Relaxed structures from a DFT study of N on O's site in amorphous In-Ga-Zn oxide (In:Ga:Zn = 2:1:3)

They can include metastable forms and reference structures, such as a clean host or a free molecule. Learned potentials proposed many of the starting structures, and made any amorphous part.

A periodic cell (Ga12In24NO89Zn36, charge +1), relaxed in r2SCAN:
162
Lattice="12.5641 0 0 0 12.5641 0 0 0 12.5641" pbc="T T T"
O 8.561 10.219 0.107
Zn 5.538 7.108 0.225
O 2.937 2.061 0.342
O 3.705 4.884 0.482
O 10.345 5.805 0.513
O 0.9 6.928 0.456
Zn 4.082 9.816 0.489
In 0.298 8.899 0.73
O 5.962 2.35 0.83
O 6.607 5.557 0.795
O 3.89 11.926 0.794
O 0.605 0.441 0.872
Zn 2.671 6.42 0.896
Ga 1.206 2.157 1.008
O 3.934 7.928 0.985
O 10.671 3.114 1.244
N 9.129 3.162 1.218
Zn 1.908 11.597 1.152
O 6.985 8.235 1.44
Ga 11.572 12.3 1.467
In 5.248 4.19 1.691
O 11.679 10.456 1.666
O 9.798 0.259 1.781
Zn 8.827 11.142 1.84
O 6.933 11.744 1.84
Zn 6.606 1.12 2.108
Ga 10.535 6.16 2.29
O 11.357 7.86 2.332
Zn 6.537 9.85 2.413
O 1.559 8.811 2.683
O 4.603 9.977 2.727
Zn 4.165 11.962 2.714
O 1.057 2.735 2.808
Zn 11.731 3.412 2.942
O 2.416 6.093 2.9
In 7.165 6.626 2.866
O 8.984 5.62 3.043
Ga 8.523 3.588 3.054
O 11.947 5.312 3.135
O 5.124 6.301 3.08
In 3.75 7.873 3.112
Ga 10.913 9.476 3.093
O 2.212 11.853 3.087
In 0.607 6.994 3.22
O 6.777 4.206 3.255
O 9.155 9.888 3.317
O 11.841 0.308 3.431
O 7.884 1.7 3.457
O 4.084 3.533 3.507
Zn 2.243 4.269 3.492
Zn 9.918 1.167 3.563
O 5.291 0.6 3.696
O 10.132 3.097 4.04
In 1.124 0.825 4.236
In 1.596 10.104 4.303
Zn 5.372 4.87 4.465
O 6.797 10.518 4.541
Ga 4.544 2.063 4.555
O 11.913 10.02 4.554
In 7.355 12.556 4.582
O 7.111 7.814 4.702
Zn 4.857 10.226 4.68
Ga 8.36 9.184 4.931
O 3.365 8.913 4.97
O 9.416 12.512 5.016
O 9.893 7.914 5.077
Zn 11.208 11.788 5.089
O 0.327 7.417 5.246
O 2.894 1.562 5.299
O 1.643 4.841 5.43
O 1.356 11.644 5.636
O 7.891 5.309 5.749
O 0.073 2.255 5.823
O 5.787 2.572 5.816
Zn 10.887 3.245 5.881
Zn 11.519 8.617 5.94
O 4.959 5.742 6.041
Ga 0.157 5.797 6.034
Ga 9.389 6.37 5.951
Zn 1.809 2.992 6.245
O 10.93 5.286 6.333
In 7.627 3.428 6.406
O 4.474 11.092 6.403
Zn 3.203 5.515 6.61
O 8.469 9.998 6.639
O 7.279 0.101 6.68
In 6.522 6.942 6.652
Zn 3.041 12.513 6.656
O 9.435 2.539 6.946
Zn 9.391 0.458 7.018
O 11.332 12.353 6.972
In 6.556 10.724 7.111
In 3.697 9.187 7.181
O 1.621 9.283 7.344
Zn 6.048 1.325 7.406
O 8.552 7.277 7.413
O 5.733 8.758 7.531
Zn 12.398 1.382 7.606
O 2.853 3.832 7.639
In 0.345 11.029 7.556
O 11.435 9.37 7.68
O 1.58 0.265 7.901
O 0.47 6.193 7.858
O 3.206 7.061 7.944
O 4.355 0.784 8.068
O 6.994 2.79 8.335
Ga 1.453 7.692 8.258
In 9.374 9.185 8.357
O 12.176 3.647 8.628
O 6.244 5.961 8.719
In 11.131 5.509 8.801
Zn 1.387 4.333 8.902
O 9.254 0.715 9.035
In 3.872 2.53 8.983
O 9.155 4.829 8.996
O 6.399 11.273 9.188
In 9.073 2.762 9.284
O 3.809 10.015 9.267
In 8.152 6.664 9.448
O 10.413 7.5 9.434
Zn 6.456 4.209 9.537
Zn 4.552 11.984 9.509
O 12.195 1.072 9.556
In 4.22 6.146 9.632
O 0.227 10.821 9.705
Zn 1.475 0.616 9.808
Zn 11.844 9.015 9.762
O 9.714 10.74 9.82
Zn 8.097 11.974 9.843
O 7.76 8.712 9.87
Zn 10.989 12.247 9.926
O 2.086 2.541 10.04
O 1.159 8.186 10.01
In 5.742 9.238 9.959
O 4.595 4.082 10.155
O 2.26 5.454 10.302
Zn 12.162 2.759 10.437
In 2.07 10.172 10.457
O 2.874 12.212 10.708
O 4.998 1.262 10.844
O 11.803 5.583 10.816
O 5.053 7.478 10.923
O 7.483 3.418 11.027
O 10.289 2.856 11.088
Zn 0.878 6.562 11.134
O 8.465 6.689 11.53
Zn 10.532 7.054 11.499
In 2.752 3.796 11.607
O 7.7 0.516 11.666
Ga 6.494 1.981 11.666
O 11.374 8.841 11.755
Zn 10.238 10.439 11.762
O 5.572 10.181 11.852
O 10.849 12.31 12.027
Ga 3.728 0.634 12.063
Zn 7.951 8.453 12.224
O 0.596 3.364 12.294
Zn 11.459 4.355 12.368
Zn 6.903 11.388 12.423
In 9.572 1.397 12.478
In 8.384 4.811 12.534
O 1.946 10.028 12.55

A periodic cell (Ga12In24NO89Zn36, charge +1), relaxed in HSE06:
162
Lattice="12.5641 0 0 0 12.5641 0 0 0 12.5641" pbc="T T T"
O 8.578 10.195 0.132
Zn 5.507 7.089 0.233
O 2.922 2.058 0.323
O 3.694 4.865 0.5
O 10.31 5.813 0.491
O 0.911 6.95 0.451
Zn 4.085 9.819 0.502
In 0.304 8.907 0.72
O 5.963 2.348 0.84
O 6.594 5.559 0.796
O 3.879 11.936 0.785
O 0.591 0.45 0.87
Zn 2.668 6.414 0.921
Ga 1.199 2.163 0.998
O 3.929 7.928 1.004
Zn 1.902 11.61 1.137
O 10.643 3.144 1.233
N 9.139 3.175 1.201
O 6.975 8.228 1.537
Ga 11.571 12.303 1.471
In 5.253 4.179 1.687
O 11.68 10.459 1.659
O 9.808 0.273 1.775
O 6.946 11.74 1.846
Zn 8.838 11.156 1.853
Zn 6.603 1.113 2.12
Ga 10.527 6.163 2.266
O 11.346 7.86 2.321
Zn 6.537 9.865 2.485
O 1.536 8.814 2.682
O 4.59 9.985 2.742
Zn 4.152 11.964 2.704
O 1.052 2.736 2.796
Zn 11.724 3.425 2.924
O 2.401 6.109 2.914
In 7.152 6.604 2.913
Ga 8.52 3.587 3.036
O 8.975 5.617 3.007
O 11.947 5.324 3.086
O 5.112 6.314 3.104
In 3.741 7.88 3.12
Ga 10.92 9.475 3.083
O 2.2 11.86 3.079
O 6.774 4.213 3.242
In 0.592 7.003 3.217
O 9.167 9.892 3.325
O 11.843 0.308 3.435
O 7.877 1.696 3.467
O 4.087 3.528 3.509
Zn 2.243 4.273 3.486
Zn 9.909 1.169 3.565
O 5.284 0.594 3.697
O 10.129 3.099 4.023
In 1.12 0.817 4.233
In 1.593 10.114 4.282
Zn 5.351 4.868 4.46
O 11.915 10.013 4.541
O 6.797 10.522 4.534
Ga 4.547 2.056 4.553
In 7.353 12.555 4.598
O 7.123 7.804 4.716
Zn 4.856 10.218 4.702
Ga 8.373 9.167 4.931
O 3.346 8.922 4.96
O 9.41 12.52 5.017
O 9.896 7.901 5.074
Zn 11.203 11.782 5.082
O 0.322 7.401 5.236
O 2.89 1.56 5.284
O 1.648 4.841 5.436
O 1.345 11.637 5.62
O 7.91 5.287 5.73
O 0.069 2.248 5.83
O 5.805 2.547 5.805
Zn 10.876 3.251 5.873
Ga 9.398 6.355 5.946
Zn 11.522 8.611 5.925
Ga 0.168 5.798 6.047
O 4.995 5.7 6.073
Zn 1.807 2.994 6.232
O 10.944 5.281 6.322
In 7.616 3.433 6.41
O 4.473 11.089 6.42
Zn 3.226 5.503 6.625
O 8.467 9.986 6.626
Zn 3.045 12.513 6.646
O 7.267 0.071 6.684
In 6.536 6.935 6.656
O 9.422 2.55 6.942
Zn 9.393 0.466 7.015
O 11.331 12.319 6.97
In 6.562 10.696 7.127
In 3.697 9.19 7.186
Zn 6.06 1.319 7.41
O 8.565 7.245 7.396
O 1.637 9.276 7.355
O 5.714 8.749 7.454
Zn 12.409 1.331 7.579
O 2.843 3.822 7.642
In 0.352 11.009 7.55
O 11.44 9.361 7.672
O 1.586 0.232 7.889
O 0.465 6.21 7.862
O 3.213 7.049 7.958
O 4.358 0.809 8.077
O 7.003 2.8 8.33
Ga 1.468 7.689 8.266
In 9.382 9.183 8.331
O 12.178 3.688 8.655
O 6.258 5.968 8.737
In 11.131 5.522 8.822
Zn 1.395 4.348 8.911
O 9.245 0.735 9.032
In 3.864 2.542 8.985
O 9.163 4.843 9.046
O 6.396 11.273 9.187
In 9.072 2.775 9.28
O 3.828 9.994 9.283
In 8.156 6.691 9.447
O 10.407 7.506 9.429
O 12.203 1.071 9.531
Zn 6.459 4.21 9.541
Zn 4.552 11.983 9.496
In 4.235 6.151 9.636
O 7.736 8.728 9.691
O 0.256 10.817 9.691
Zn 1.482 0.611 9.788
Zn 11.85 9.027 9.759
O 9.721 10.742 9.807
Zn 8.102 11.975 9.832
Zn 10.975 12.271 9.926
O 2.097 2.539 10.047
O 1.165 8.192 10.007
In 5.761 9.243 9.992
O 4.591 4.088 10.139
O 2.279 5.458 10.318
Zn 12.159 2.75 10.421
In 2.081 10.169 10.451
O 2.882 12.209 10.698
O 11.806 5.609 10.824
O 5.005 1.269 10.859
O 5.061 7.478 10.924
O 7.476 3.425 11.044
O 10.287 2.837 11.077
Zn 0.889 6.572 11.133
O 8.437 6.739 11.54
Zn 10.532 7.069 11.486
In 2.748 3.797 11.608
O 7.701 0.516 11.676
Ga 6.498 1.98 11.679
Zn 10.23 10.444 11.747
O 11.381 8.852 11.754
O 5.586 10.168 11.871
O 10.829 12.322 12.021
Ga 3.725 0.638 12.05
O 0.591 3.367 12.288
Zn 11.443 4.36 12.348
Zn 8.001 8.398 12.441
Zn 6.919 11.372 12.443
In 9.563 1.405 12.475
In 8.366 4.829 12.537
O 1.943 10.032 12.537

A periodic cell (Ga12In24NO89Zn36, net moment 1 μB), relaxed in r2SCAN:
162
Lattice="12.5641 0 0 0 12.5641 0 0 0 12.5641" pbc="T T T"
In 9.727 1.518 0.069
O 8.563 10.231 0.121
Zn 5.51 7.131 0.227
O 2.773 2.044 0.322
O 3.721 4.885 0.453
O 0.89 6.929 0.47
Zn 4.101 9.82 0.48
O 10.313 5.612 0.55
In 0.308 8.911 0.729
O 5.897 2.335 0.83
O 6.557 5.59 0.802
O 3.933 11.935 0.776
O 0.636 0.344 0.856
Ga 0.892 2.179 0.909
Zn 2.666 6.399 0.882
O 3.905 7.934 0.981
O 11.491 2.534 1.146
Zn 1.962 11.593 1.149
N 8.694 3.139 1.166
O 6.981 8.24 1.447
Ga 11.596 12.305 1.509
In 5.232 4.194 1.701
O 11.653 10.434 1.671
O 9.804 0.22 1.839
Zn 8.831 11.131 1.851
O 6.936 11.76 1.877
Zn 6.62 1.151 2.117
Ga 10.513 6.105 2.302
O 11.316 7.813 2.323
Zn 6.544 9.853 2.416
O 1.539 8.793 2.69
O 4.609 9.97 2.726
Zn 4.201 11.963 2.697
O 1.149 2.688 2.822
Zn 11.776 3.343 2.892
O 2.404 6.071 2.883
In 7.136 6.637 2.876
Ga 8.474 3.604 3.045
O 11.938 5.258 3.115
O 8.949 5.612 3.054
O 5.095 6.331 3.101
In 3.712 7.886 3.105
Ga 10.893 9.441 3.089
O 2.256 11.818 3.095
In 0.585 6.958 3.189
O 6.735 4.238 3.292
O 9.134 9.859 3.322
Zn 2.23 4.232 3.44
O 11.872 0.286 3.454
O 7.865 1.72 3.506
O 4.09 3.543 3.522
Zn 9.929 1.174 3.574
O 5.296 0.605 3.704
O 10.13 3.112 3.961
In 1.179 0.842 4.162
In 1.576 10.102 4.305
Zn 5.322 4.899 4.483
O 11.897 10.002 4.542
Ga 4.544 2.065 4.557
O 6.789 10.506 4.555
In 7.369 12.531 4.566
O 7.103 7.81 4.722
Zn 4.845 10.223 4.679
Ga 8.352 9.178 4.947
O 3.348 8.918 4.975
O 9.429 12.503 5.01
O 9.883 7.912 5.088
Zn 11.244 11.797 5.086
O 0.307 7.414 5.212
O 2.9 1.56 5.31
O 1.634 4.865 5.419
O 1.333 11.651 5.625
O 0.061 2.268 5.826
O 5.762 2.585 5.833
Zn 10.885 3.259 5.828
O 7.888 5.314 5.78
Zn 11.515 8.616 5.939
Ga 0.148 5.809 6.032
Ga 9.385 6.372 5.971
O 4.95 5.764 6.07
Zn 1.796 3.013 6.212
O 10.925 5.287 6.319
In 7.631 3.405 6.358
O 4.471 11.093 6.402
Zn 3.177 5.55 6.593
Zn 3.025 12.508 6.648
O 7.288 0.103 6.666
In 6.523 6.95 6.672
O 8.461 10.004 6.652
O 9.441 2.542 6.9
Zn 9.398 0.469 7.013
O 11.323 12.348 6.975
In 6.551 10.74 7.128
In 3.693 9.201 7.193
Zn 6.06 1.319 7.397
O 8.553 7.296 7.426
O 1.62 9.296 7.363
O 5.733 8.775 7.55
Zn 12.403 1.371 7.584
O 2.864 3.851 7.595
In 0.329 11.026 7.571
O 11.433 9.37 7.677
O 0.451 6.233 7.848
O 1.575 0.233 7.906
O 3.2 7.084 7.946
O 4.366 0.779 8.058
O 7.003 2.799 8.305
Ga 1.448 7.707 8.282
In 9.38 9.216 8.373
O 12.193 3.692 8.614
O 6.257 6.002 8.734
In 11.142 5.534 8.823
In 3.92 2.562 8.915
Zn 1.421 4.316 8.898
O 9.254 0.745 9.028
O 9.162 4.844 9.007
O 6.408 11.3 9.207
In 9.057 2.779 9.312
O 3.813 10.035 9.282
O 10.4 7.524 9.443
O 12.201 1.098 9.543
Zn 6.456 4.228 9.486
In 8.177 6.688 9.462
Zn 4.561 12.028 9.548
In 4.216 6.165 9.633
O 0.201 10.809 9.726
Zn 1.494 0.653 9.798
Zn 11.832 9.004 9.8
O 9.713 10.766 9.837
O 7.758 8.724 9.903
Zn 8.11 12.02 9.898
O 2.149 2.538 9.955
O 1.153 8.187 10.035
In 5.741 9.263 9.965
Zn 10.986 12.29 9.976
O 4.606 4.101 10.118
O 2.273 5.463 10.285
Zn 12.172 2.803 10.399
In 2.061 10.193 10.459
O 2.867 12.222 10.718
O 11.772 5.616 10.843
O 4.992 1.265 10.865
O 5.041 7.503 10.923
O 7.449 3.423 10.981
O 10.294 2.914 11.105
Zn 0.88 6.527 11.146
In 2.775 3.76 11.589
O 8.492 6.712 11.559
Zn 10.535 7.016 11.558
O 7.735 0.539 11.698
Ga 6.511 1.969 11.68
O 11.348 8.823 11.789
Zn 10.245 10.461 11.79
O 5.643 10.144 11.896
O 10.828 12.334 12.04
Ga 3.681 0.685 12.085
O 0.68 3.46 12.065
Zn 7.907 8.495 12.203
Zn 11.467 4.241 12.4
Zn 6.923 11.433 12.441
In 8.295 4.824 12.489
O 1.973 10.01 12.549

A periodic cell (Ga12In24NO89Zn36, net moment 1 μB), relaxed in HSE06:
162
Lattice="12.5641 0 0 0 12.5641 0 0 0 12.5641" pbc="T T T"
In 9.747 1.529 0.071
O 8.579 10.208 0.138
Zn 5.472 7.103 0.233
O 2.759 2.04 0.304
O 3.713 4.867 0.47
O 10.282 5.618 0.527
O 0.9 6.951 0.465
Zn 4.104 9.822 0.496
In 0.314 8.919 0.721
O 5.905 2.331 0.837
O 6.545 5.589 0.802
O 3.923 11.945 0.767
O 0.619 0.35 0.854
Ga 0.882 2.183 0.902
Zn 2.661 6.392 0.909
O 3.898 7.933 0.999
O 11.492 2.544 1.135
Zn 1.956 11.608 1.131
N 8.697 3.148 1.151
O 6.973 8.232 1.54
Ga 11.601 12.305 1.534
In 5.239 4.176 1.692
O 11.658 10.435 1.671
O 9.817 0.227 1.834
Zn 8.842 11.139 1.859
O 6.948 11.75 1.878
Zn 6.615 1.134 2.124
Ga 10.505 6.104 2.278
O 11.304 7.811 2.316
Zn 6.542 9.865 2.488
O 1.519 8.794 2.691
O 4.595 9.977 2.74
Zn 4.186 11.964 2.688
O 1.148 2.683 2.819
Zn 11.774 3.347 2.882
O 2.388 6.083 2.897
In 7.123 6.616 2.919
Ga 8.467 3.602 3.035
O 8.939 5.608 3.018
O 11.938 5.265 3.063
O 5.083 6.349 3.124
In 3.7 7.893 3.112
Ga 10.898 9.437 3.084
O 2.242 11.825 3.086
In 0.569 6.964 3.185
O 6.73 4.245 3.276
O 9.147 9.863 3.33
Zn 2.232 4.233 3.438
O 11.876 0.29 3.462
O 7.858 1.713 3.506
O 4.095 3.536 3.519
Zn 9.913 1.176 3.574
O 5.289 0.597 3.705
O 10.125 3.113 3.945
In 1.182 0.839 4.156
In 1.574 10.113 4.287
Zn 5.301 4.9 4.473
O 11.9 9.998 4.533
O 6.789 10.512 4.544
Ga 4.55 2.061 4.556
In 7.365 12.535 4.587
O 7.115 7.802 4.732
Zn 4.845 10.214 4.702
Ga 8.365 9.165 4.947
O 3.331 8.928 4.966
O 9.421 12.511 5.012
O 9.887 7.902 5.083
Zn 11.238 11.793 5.083
O 0.3 7.398 5.201
O 2.899 1.561 5.296
O 1.639 4.866 5.428
O 1.325 11.647 5.609
O 0.055 2.268 5.833
O 5.788 2.56 5.82
Zn 10.872 3.266 5.823
O 7.904 5.297 5.756
Zn 11.52 8.611 5.927
Ga 0.157 5.809 6.044
Ga 9.393 6.361 5.963
O 4.982 5.725 6.094
Zn 1.793 3.015 6.202
O 10.936 5.284 6.301
In 7.62 3.419 6.375
O 4.471 11.09 6.42
Zn 3.199 5.538 6.608
O 8.455 9.99 6.641
Zn 3.03 12.509 6.638
O 7.275 0.072 6.674
In 6.536 6.944 6.672
O 9.425 2.552 6.892
Zn 9.4 0.482 7.011
O 11.323 12.319 6.975
In 6.556 10.713 7.147
In 3.694 9.204 7.2
Zn 6.071 1.315 7.401
O 8.566 7.266 7.407
O 1.635 9.292 7.371
O 5.713 8.765 7.477
Zn 12.412 1.328 7.56
O 2.855 3.84 7.601
In 0.336 11.011 7.568
O 11.436 9.364 7.672
O 0.44 6.255 7.849
O 1.58 0.208 7.893
O 3.204 7.073 7.958
O 4.37 0.804 8.067
O 7.008 2.808 8.306
Ga 1.459 7.706 8.287
In 9.385 9.217 8.351
O 12.198 3.735 8.636
O 6.269 6.005 8.745
In 11.143 5.548 8.845
In 3.905 2.569 8.924
Zn 1.431 4.331 8.91
O 9.243 0.77 9.028
O 9.17 4.858 9.05
O 6.404 11.298 9.208
In 9.052 2.795 9.321
O 3.833 10.011 9.298
O 10.395 7.529 9.44
O 12.208 1.1 9.519
Zn 6.454 4.229 9.494
In 8.178 6.712 9.455
Zn 4.563 12.027 9.537
In 4.228 6.169 9.635
O 7.742 8.741 9.73
O 0.238 10.808 9.71
Zn 1.497 0.643 9.78
Zn 11.839 9.021 9.797
O 9.719 10.772 9.819
Zn 8.112 12.025 9.893
O 2.151 2.537 9.966
O 1.159 8.193 10.03
In 5.762 9.264 9.998
Zn 10.96 12.327 9.972
O 4.599 4.107 10.102
O 2.291 5.468 10.301
Zn 12.177 2.798 10.383
In 2.076 10.187 10.454
O 2.875 12.218 10.707
O 4.997 1.274 10.877
O 11.775 5.639 10.851
O 5.055 7.495 10.92
O 7.446 3.428 10.996
O 10.3 2.904 11.096
Zn 0.888 6.54 11.145
Zn 10.532 7.034 11.54
In 2.764 3.762 11.595
O 8.465 6.757 11.565
O 7.728 0.53 11.699
Ga 6.518 1.963 11.689
O 11.356 8.838 11.787
Zn 10.239 10.472 11.77
O 5.653 10.126 11.914
O 10.808 12.348 12.024
Ga 3.678 0.689 12.071
O 0.677 3.464 12.062
Zn 11.456 4.248 12.38
Zn 7.953 8.439 12.413
In 8.278 4.843 12.489
O 1.971 10.015 12.538
Zn 6.935 11.415 12.457

A periodic cell (Ga12In24NO89Zn36, charge -1), relaxed in r2SCAN:
162
Lattice="12.5641 0 0 0 12.5641 0 0 0 12.5641" pbc="T T T"
In 9.766 1.605 0.109
Zn 5.503 7.085 0.227
O 8.541 10.239 0.192
O 2.747 2.032 0.273
O 3.706 4.864 0.45
O 10.278 5.551 0.538
O 0.896 6.939 0.473
Zn 4.141 9.807 0.501
In 0.301 8.925 0.718
O 3.962 11.934 0.72
O 5.68 2.192 0.771
O 6.538 5.538 0.773
O 0.64 0.321 0.861
Ga 0.898 2.164 0.869
Zn 2.67 6.388 0.891
O 3.908 7.924 0.973
O 11.544 2.526 1.124
Zn 1.998 11.596 1.147
N 8.48 2.955 1.206
O 6.993 8.208 1.467
Ga 11.587 12.325 1.525
In 5.242 4.104 1.656
O 11.614 10.445 1.664
O 9.803 0.267 1.901
Zn 7.176 1.505 1.883
Zn 8.853 11.16 1.898
O 7.028 11.986 2.03
Ga 10.537 6.093 2.264
O 11.314 7.808 2.299
Zn 6.619 9.787 2.52
Zn 4.339 12.056 2.586
O 1.526 8.81 2.661
O 4.669 10.003 2.669
O 1.179 2.683 2.796
Zn 11.824 3.343 2.867
O 2.409 6.08 2.887
In 7.123 6.58 2.871
Ga 8.54 3.675 2.986
O 8.985 5.614 3.048
O 11.974 5.263 3.061
O 5.079 6.339 3.09
In 3.736 7.9 3.101
Ga 10.873 9.426 3.073
O 2.327 11.831 3.077
In 0.594 6.972 3.181
O 6.749 4.302 3.267
O 9.106 9.803 3.315
Zn 2.249 4.233 3.414
O 11.89 0.287 3.462
O 4.095 3.501 3.479
Zn 9.947 1.212 3.655
O 5.221 0.469 3.932
O 7.828 1.936 3.871
O 10.201 3.138 3.935
In 1.208 0.835 4.126
In 1.576 10.126 4.264
In 7.306 12.492 4.409
Zn 5.289 4.877 4.462
O 11.885 9.981 4.521
O 6.773 10.429 4.537
Ga 4.511 2.031 4.562
Zn 4.781 10.346 4.628
O 7.147 7.734 4.73
O 3.339 8.96 4.93
O 9.388 12.418 4.93
Ga 8.359 9.128 4.971
O 9.887 7.874 5.113
Zn 11.234 11.775 5.06
O 0.313 7.418 5.203
O 2.85 1.574 5.315
O 1.622 4.866 5.406
O 1.314 11.647 5.604
O 0.053 2.257 5.835
Zn 10.912 3.273 5.831
O 7.907 5.209 5.817
O 5.621 2.697 5.853
Zn 11.509 8.605 5.937
In 7.671 3.177 5.992
Ga 0.15 5.818 6.031
O 4.897 5.843 5.995
Ga 9.358 6.321 5.978
Zn 1.773 3.022 6.209
O 10.936 5.28 6.314
O 4.445 11.079 6.407
O 7.246 0.105 6.558
Zn 3.168 5.548 6.589
Zn 3.004 12.502 6.627
In 6.527 6.893 6.67
O 8.461 9.99 6.659
O 9.468 2.476 6.83
O 11.292 12.312 6.947
Zn 9.35 0.414 6.952
In 6.542 10.745 7.086
In 3.709 9.179 7.169
Zn 6.052 1.347 7.335
O 8.544 7.265 7.439
O 1.632 9.298 7.364
O 5.745 8.764 7.531
Zn 12.378 1.327 7.554
O 2.846 3.863 7.587
In 0.313 11.004 7.567
O 11.424 9.357 7.678
O 0.443 6.254 7.846
O 1.556 0.203 7.9
O 4.36 0.777 8.003
O 3.197 7.086 7.951
O 7.071 2.799 8.153
Ga 1.45 7.717 8.29
In 9.364 9.203 8.39
O 12.184 3.717 8.613
O 6.243 5.995 8.72
In 11.141 5.556 8.831
In 3.908 2.55 8.882
Zn 1.415 4.319 8.897
O 9.23 0.72 8.992
O 9.183 4.849 9.031
In 9.039 2.772 9.204
O 6.399 11.29 9.175
Zn 6.451 4.168 9.34
O 3.819 10.031 9.284
O 12.176 1.088 9.519
In 8.154 6.66 9.486
O 10.389 7.539 9.458
Zn 4.549 12.035 9.499
In 4.229 6.163 9.629
O 0.193 10.805 9.729
Zn 1.474 0.652 9.788
Zn 11.818 9.012 9.826
O 2.139 2.536 9.923
O 7.755 8.706 9.932
O 9.688 10.762 9.866
Zn 8.074 12.036 9.921
O 1.148 8.197 10.042
In 5.745 9.279 9.973
Zn 10.928 12.312 9.982
O 4.613 4.094 10.07
O 2.277 5.471 10.278
Zn 12.138 2.799 10.367
In 2.064 10.205 10.457
O 2.86 12.231 10.7
O 4.97 1.271 10.769
O 7.407 3.394 10.909
O 11.774 5.656 10.85
O 5.043 7.507 10.922
O 10.268 2.935 11.07
Zn 0.891 6.539 11.151
In 2.775 3.757 11.559
O 8.462 6.665 11.585
Zn 10.485 7.009 11.564
O 7.664 0.506 11.687
Ga 6.471 1.965 11.651
O 11.314 8.828 11.807
Zn 10.209 10.48 11.822
O 5.705 10.118 11.94
O 0.678 3.458 12.017
Ga 3.716 0.707 12.054
O 10.787 12.368 12.065
Zn 7.877 8.492 12.216
Zn 11.491 4.257 12.364
In 8.276 4.69 12.494
O 1.974 10.013 12.545
Zn 6.907 11.463 12.553

A periodic cell (Ga12In24NO89Zn36, charge -1), relaxed in HSE06:
162
Lattice="12.5641 0 0 0 12.5641 0 0 0 12.5641" pbc="T T T"
In 9.847 1.617 0.132
O 8.562 10.214 0.143
Zn 5.504 7.096 0.239
O 2.716 2.009 0.266
O 3.679 4.812 0.499
O 10.29 5.579 0.536
O 0.91 6.957 0.473
Zn 4.11 9.8 0.502
In 0.302 8.925 0.722
O 3.935 11.946 0.715
O 5.683 2.178 0.751
O 6.526 5.526 0.77
O 0.584 0.321 0.869
Ga 0.883 2.165 0.883
Zn 2.675 6.372 0.916
O 3.9 7.911 0.989
O 11.557 2.556 1.149
N 8.505 2.952 1.15
Zn 1.98 11.621 1.118
O 6.985 8.208 1.454
In 5.263 4.07 1.641
O 11.645 10.436 1.706
Ga 11.651 12.304 1.722
Zn 7.185 1.439 1.799
Zn 8.883 11.131 1.847
O 9.867 0.225 1.885
O 7.026 11.869 1.966
Ga 10.531 6.087 2.269
O 11.317 7.798 2.315
Zn 6.593 9.834 2.461
Zn 4.3 12.043 2.586
O 1.516 8.804 2.678
O 4.64 9.999 2.674
O 1.18 2.671 2.816
Zn 11.816 3.345 2.9
O 2.405 6.083 2.907
In 7.126 6.597 2.865
Ga 8.509 3.628 2.956
O 8.956 5.598 2.992
O 11.966 5.266 3.069
O 5.096 6.382 3.126
In 3.726 7.909 3.102
Ga 10.886 9.403 3.103
O 2.291 11.84 3.063
O 6.744 4.27 3.246
In 0.591 6.967 3.189
O 9.131 9.816 3.314
Zn 2.267 4.224 3.413
O 11.911 0.302 3.543
O 4.114 3.496 3.485
Zn 9.868 1.2 3.641
O 7.837 1.784 3.632
O 5.206 0.446 3.929
O 10.16 3.126 3.93
In 1.239 0.841 4.16
In 1.583 10.136 4.257
Zn 5.3 4.893 4.436
In 7.287 12.494 4.435
O 11.899 9.991 4.535
O 6.78 10.44 4.53
Ga 4.551 2.03 4.554
Zn 4.805 10.319 4.638
O 7.162 7.744 4.725
O 3.338 8.963 4.928
Ga 8.354 9.149 4.952
O 9.377 12.428 4.959
O 9.898 7.902 5.114
Zn 11.209 11.768 5.096
O 0.309 7.403 5.199
O 2.883 1.592 5.318
O 1.638 4.873 5.43
O 1.341 11.648 5.6
O 0.054 2.285 5.843
O 5.728 2.641 5.816
Zn 10.885 3.283 5.817
O 7.915 5.282 5.794
Zn 11.534 8.61 5.944
Ga 0.158 5.816 6.045
O 4.956 5.763 6.04
Ga 9.382 6.365 5.99
Zn 1.787 3.031 6.216
In 7.643 3.346 6.242
O 10.937 5.294 6.301
O 4.457 11.068 6.417
O 7.238 0.074 6.573
Zn 3.201 5.534 6.604
Zn 3.025 12.506 6.628
In 6.53 6.922 6.661
O 8.445 9.969 6.658
O 9.434 2.507 6.825
Zn 9.334 0.451 6.949
O 11.296 12.302 6.972
In 6.543 10.724 7.095
In 3.704 9.188 7.17
Zn 6.059 1.326 7.332
O 8.545 7.277 7.444
O 1.64 9.292 7.354
Zn 12.396 1.312 7.53
O 5.727 8.754 7.502
O 2.864 3.848 7.609
In 0.328 11.004 7.574
O 11.433 9.36 7.686
O 0.43 6.279 7.847
O 1.568 0.196 7.888
O 4.365 0.797 8.014
O 3.201 7.075 7.955
O 7.024 2.806 8.226
Ga 1.459 7.72 8.286
In 9.368 9.199 8.377
O 12.206 3.763 8.626
O 6.254 6.001 8.731
In 3.899 2.538 8.927
Zn 1.439 4.332 8.91
In 11.145 5.563 8.852
O 9.183 0.766 8.983
O 9.184 4.847 9.002
O 6.38 11.265 9.166
In 9.019 2.793 9.303
O 3.817 10.005 9.285
Zn 6.429 4.198 9.415
O 12.179 1.104 9.48
In 8.163 6.664 9.479
O 10.381 7.54 9.454
Zn 4.541 12.021 9.486
In 4.226 6.165 9.634
O 0.246 10.804 9.71
Zn 1.461 0.628 9.777
Zn 11.831 9.033 9.818
O 9.67 10.767 9.795
O 2.131 2.53 9.946
O 7.737 8.691 9.926
Zn 8.056 12.03 9.909
Zn 10.843 12.403 9.925
O 1.159 8.201 10.031
In 5.737 9.263 9.984
O 4.589 4.105 10.084
O 2.289 5.473 10.304
Zn 12.164 2.802 10.351
In 2.077 10.192 10.458
O 2.864 12.219 10.69
O 4.94 1.304 10.761
O 7.419 3.388 10.923
O 11.781 5.681 10.852
O 5.037 7.494 10.924
O 10.302 2.955 11.073
Zn 0.9 6.558 11.15
O 7.592 0.467 11.642
Ga 6.466 1.951 11.634
In 2.755 3.753 11.579
O 8.469 6.643 11.57
Zn 10.496 7.03 11.561
O 11.327 8.86 11.801
Zn 10.214 10.529 11.762
O 5.658 10.104 11.925
O 10.695 12.423 11.921
Ga 3.704 0.707 12.039
O 0.673 3.458 12.027
Zn 7.899 8.471 12.204
Zn 11.494 4.281 12.356
In 8.286 4.704 12.519
O 1.966 10.014 12.541
Zn 6.898 11.418 12.522
